Relaxed point defects in LaIr2Si2 (I4/mmm)

Each is one defect in a periodic cell, named by the atoms that it adds and removes. Nearby atoms may have rearranged, and its site needn't be the most stable one. Unless it was free, the lattice is the bulk crystal's, which may come from another functional.

One La vacancy (Ir24La11Si24), relaxed in r2SCAN:
59
Lattice="0 0 10.3698 -2.0633 -10.3167 -5.1849 4.1267 -28.8868 0" pbc="T T T"
Si -0.011 -20.633 -3.82
Ir 2.063 -37.153 -2.589
Ir 2.059 -33.012 -2.589
Ir 2.076 -28.886 -2.596
Ir -0.003 -22.7 -2.587
Ir -0.001 -18.566 -2.589
Ir 0.003 -14.44 -2.598
Si 2.063 -35.087 -1.365
Si 2.087 -30.926 -1.34
Si 2.087 -26.847 -1.338
Si 2.063 -22.697 -1.339
La -0.028 -20.629 0
La -0.021 -16.528 0
La 0.009 -12.389 0
La 0.009 -8.244 0
La -0.004 -4.098 0
Si 2.087 -30.926 1.34
Si 2.087 -26.847 1.338
Si 2.063 -22.697 1.339
Si 2.063 -14.443 1.348
Si 2.063 -35.087 1.365
Si 2.074 -18.57 1.365
Ir 2.063 -37.153 2.589
Ir 2.059 -33.012 2.589
Ir 2.076 -28.886 2.596
Ir 2.06 -24.763 2.587
Ir -0.003 -22.7 2.587
Ir 2.065 -20.638 2.596
Ir -0.001 -18.566 2.589
Ir 2.066 -16.504 2.598
Ir 0.003 -14.44 2.598
Ir -0.012 -10.317 2.589
Ir 0.004 -6.191 2.596
Ir 0 -2.051 2.596
Si -0.011 -20.633 3.82
Si 0 -16.507 3.846
Si -0.023 -12.357 3.846
Si -0.024 -8.277 3.844
Si 0 -4.116 3.82
Si 0 0 3.851
La 2.068 -35.105 5.185
La 2.054 -30.96 5.185
La 2.055 -26.815 5.185
La 2.084 -22.676 5.185
La 2.092 -18.575 5.185
La 2.063 -14.443 5.185
Si 0 -16.507 6.524
Si -0.023 -12.357 6.523
Si -0.024 -8.277 6.525
Si 0 -4.116 6.55
Si 0 0 6.519
Ir 2.06 -24.763 7.783
Ir 2.065 -20.638 7.774
Ir 2.066 -16.504 7.772
Ir -0.012 -10.317 7.781
Ir 0.004 -6.191 7.774
Ir 0 -2.051 7.774
Si 2.074 -18.57 9.005
Si 2.063 -14.443 9.022

One Ir vacancy (Ir23La12Si24), relaxed in r2SCAN:
59
Lattice="0 0 10.3698 -2.0633 -10.3167 -5.1849 4.1267 -28.8868 0" pbc="T T T"
La 2.064 -39.169 -5.152
Si 0.006 -24.755 -3.852
Si -0.006 -20.638 -3.852
Ir 2.064 -33.017 -2.597
Ir 2.062 -28.888 -2.592
Ir 0 -22.697 -2.592
Ir -0.003 -18.572 -2.613
Ir -0.002 -14.445 -2.592
Si 2.059 -39.098 -1.515
Si 2.068 -35.182 -1.515
Si 2.067 -26.823 -1.358
Si 2.063 -30.951 -1.341
Si 2.059 -22.703 -1.333
La 0.012 -24.776 0.01
La -0.012 -20.617 0.01
La -0.007 -16.523 0.01
La -0.016 -12.368 -0.01
La -0.034 -8.254 -0.033
La -0.017 -4.134 -0.01
Si 2.05 -30.966 1.342
Si 2.056 -22.686 1.332
Si 2.062 -18.57 1.341
Si 2.063 -35.08 1.358
Si -2.063 -10.313 1.358
Si 2.169 -26.828 1.515
Ir 2.063 -37.14 2.592
Ir 2.061 -33.017 2.613
Ir 2.03 -28.921 2.592
Ir 2.039 -24.736 2.592
Ir 0 -22.697 2.592
Ir 2.065 -20.632 2.592
Ir -0.004 -18.57 2.597
Ir 2.067 -16.505 2.572
Ir 0.02 -14.424 2.592
Ir 0.001 -10.317 2.592
Ir 0.001 -6.189 2.592
Ir 0 -2.059 2.588
Si 0.016 -16.494 3.842
Si -0.003 -8.253 3.827
Si 0 -4.125 3.844
Si 0.011 -20.64 3.852
Si 0.005 -12.374 3.852
La 2.063 -35.111 5.218
La 2.08 -30.943 5.175
La 2.098 -26.823 5.152
La 2.079 -22.708 5.175
La 2.07 -18.554 5.195
Si 0.001 -16.507 6.526
Si 0.007 -12.391 6.517
Si 0.013 -4.111 6.527
Si -0.105 -8.249 6.699
Ir 2.063 -24.76 7.777
Ir 2.044 -20.653 7.777
Ir 2.067 -16.507 7.782
Ir 0.024 -10.341 7.777
Ir 0.034 -6.156 7.777
Ir 0.002 -2.06 7.798
Si 2.047 -18.583 9.027
Si 2.053 -14.437 9.037

One Si vacancy (Ir24La12Si23), relaxed in r2SCAN:
59
Lattice="0 0 10.3698 -2.0633 -10.3167 -5.1849 4.1267 -28.8868 0" pbc="T T T"
Si -0.024 -20.641 -3.833
Ir 2.065 -37.128 -2.641
Ir 2.069 -33.005 -2.585
Ir -0.008 -22.704 -2.587
Ir -0.008 -18.575 -2.585
Ir 0.016 -14.453 -2.572
Ir 2.048 -28.887 -2.525
Si 2.067 -35.095 -1.375
Si 2.055 -30.958 -1.311
Si 2.054 -26.814 -1.317
Si 2.051 -22.709 -1.318
La 0.002 -16.505 0.011
La -0.08 -12.3 -0.04
La -0.079 -8.333 -0.05
La 0 0 0.048
La -0.002 -20.629 0.052
La -0.004 -4.125 0.052
Si 2.063 -14.443 1.334
Si 2.056 -35.101 1.352
Si 2.05 -30.964 1.409
Si 2.057 -26.817 1.396
Si 2.072 -22.689 1.355
Si 2.087 -18.562 1.352
Ir 2.051 -28.888 2.544
Ir -0.001 -2.076 2.544
Ir 2.04 -33.038 2.613
Ir 2.047 -24.75 2.613
Ir 0.01 -22.713 2.613
Ir 2.072 -20.628 2.6
Ir 0.025 -18.546 2.613
Ir 2.071 -16.5 2.598
Ir 0.007 -14.436 2.598
Ir -0.005 -6.198 2.6
Ir 2.063 -37.125 2.66
Ir 0.016 -10.317 2.66
Si -0.018 -20.63 3.81
Si -0.004 -4.109 3.81
Si 0.013 -16.494 3.867
Si 0.009 -12.389 3.868
Si 0.008 -8.245 3.873
La 2.143 -30.871 5.135
La 2.143 -26.903 5.145
La 2.068 -35.079 5.236
La 2.062 -22.699 5.196
La 2.065 -18.574 5.236
La 2.063 -14.443 5.201
Si -0.008 -16.515 6.54
Si 0.008 -4.103 6.537
Si 0.007 -12.387 6.581
Si 0.014 -8.24 6.594
Si 0 0 6.644
Ir 0.012 -10.315 7.729
Ir 2.056 -24.768 7.783
Ir 2.039 -20.657 7.798
Ir 2.053 -16.491 7.798
Ir 0.024 -6.165 7.798
Ir 0 -2.079 7.844
Si 2.081 -18.574 8.995
Si 2.063 -14.443 9.076
